Relaxed structures: In0.6875Ga0.3125P/AlP0.375Sb0.625 on InP(110)

Each layer is strained to the substrate's lattice, and an alloy is one quasirandom cell.

A superlattice of the two layers (Al32Ga10In22P44Sb20), relaxed in r2SCAN:
128
Lattice="8.3226 0 0 0 11.77 0 0 0 32.716" pbc="T T T"
P 6.243 4.326 0.899
P 2.081 10.181 0.883
P 2.076 4.363 0.952
In 8.307 5.825 1.04
In 4.177 11.63 0.998
In 4.174 5.826 1.122
P 6.234 10.097 1.113
In 8.304 11.633 1.086
P 4.161 1.354 3.041
In 2.083 2.834 3.013
In 6.239 2.836 2.994
P 8.219 7.38 3.029
In 2.078 8.725 3
Ga 6.251 8.735 3.097
P 8.321 1.309 3.194
P 4.264 7.34 3.173
P 2.189 4.493 4.991
P 6.139 4.469 4.988
Ga 4.182 5.899 5.07
In 8.312 5.864 5.055
P 6.341 10.148 5.057
P 1.98 10.217 5.089
In 4.174 11.582 5.061
Ga 8.312 11.605 5.085
P 8.315 1.316 6.955
P 4.167 1.377 7.049
In 6.242 2.843 6.953
In 2.083 2.859 6.977
P 4.162 7.397 6.953
P 0.007 7.451 7.044
Ga 6.255 8.734 7.011
Ga 2.073 8.752 6.981
P 2.092 10.121 8.928
P 6.256 4.33 9.008
P 2.072 4.357 9.048
In 8.309 5.847 9.03
In 4.182 5.851 9.031
P 6.231 10.04 9.034
In 4.179 11.589 9.053
In 8.307 11.589 9.051
Ga 6.251 8.73 11.049
P 4.163 1.323 11.11
In 2.085 2.824 11.102
In 6.239 2.825 11.069
P 4.266 7.326 11.139
P 8.22 7.374 11.052
In 2.081 8.716 11.052
P 8.322 1.27 11.193
P 2.184 4.506 13.044
P 6.134 4.469 13.029
Ga 4.178 5.893 13.049
P 6.34 10.118 13.022
In 8.303 5.859 13.078
P 1.983 10.201 13.128
Ga 8.321 11.584 13.119
In 4.172 11.564 13.16
P 0.015 1.363 14.975
In 6.24 2.832 14.969
P 4.133 7.345 14.971
Ga 2.071 8.732 14.996
Ga 6.253 8.702 14.964
P 4.14 1.419 15.129
In 2.08 2.928 15.052
P 0.03 7.395 15.116
Al 3.996 5.903 16.897
Al 0.172 5.912 16.973
Sb 6.237 10.404 17.016
Al 0.009 0.255 17.078
P 2.078 4.456 17.14
Sb 2.086 10.393 17.102
Al 4.153 0.256 17.165
Sb 6.25 4.491 17.176
P 0.047 1.63 19.093
P 4.115 1.642 19.144
Sb 4.095 7.341 19.102
Al 6.241 8.825 19.109
Al 2.079 3.043 19.151
Sb 0.067 7.351 19.159
Al 6.245 2.889 19.297
Al 2.084 9.01 19.338
Al 0.154 0.146 21.001
Al 4.006 0.149 21.031
Al 4.155 5.674 21.135
Sb 6.24 10.469 21.145
P 2.079 4.397 21.175
P 6.242 4.396 21.166
Al 0.005 5.67 21.163
P 2.082 10.5 21.17
Al 6.242 3.108 23.143
Al 2.08 9.078 23.113
Sb 0.045 1.602 23.225
Sb 4.116 1.607 23.24
Sb 0.055 7.362 23.213
Sb 4.105 7.36 23.199
Al 2.079 3.237 23.289
Al 6.241 8.912 23.293
P 2.08 4.396 25.416
Sb 6.242 4.435 25.434
Al 0.185 5.839 25.371
Al 3.976 5.841 25.371
Sb 2.08 10.441 25.433
Al 0.008 0.284 25.531
Al 4.152 0.283 25.531
Sb 6.241 10.45 25.46
P 0.044 1.652 27.496
P 4.115 1.657 27.485
Al 2.079 3.022 27.466
Sb 0.065 7.346 27.496
Sb 4.094 7.342 27.51
Al 6.24 8.822 27.526
Al 6.241 2.891 27.625
Al 2.079 9.013 27.668
Al 4.011 0.144 29.337
Al 0.147 0.145 29.362
P 2.077 4.381 29.497
P 6.242 4.384 29.525
Al 0.001 5.662 29.498
Al 4.156 5.663 29.523
P 2.08 10.498 29.522
Sb 6.238 10.472 29.57
Sb 4.14 1.591 31.53
Sb 0.029 7.411 31.484
Sb 4.128 7.397 31.537
Al 2.081 9.075 31.5
Sb 0.017 1.577 31.58
Al 6.243 3.144 31.562
Al 2.076 3.191 31.601
Al 6.24 8.938 31.755
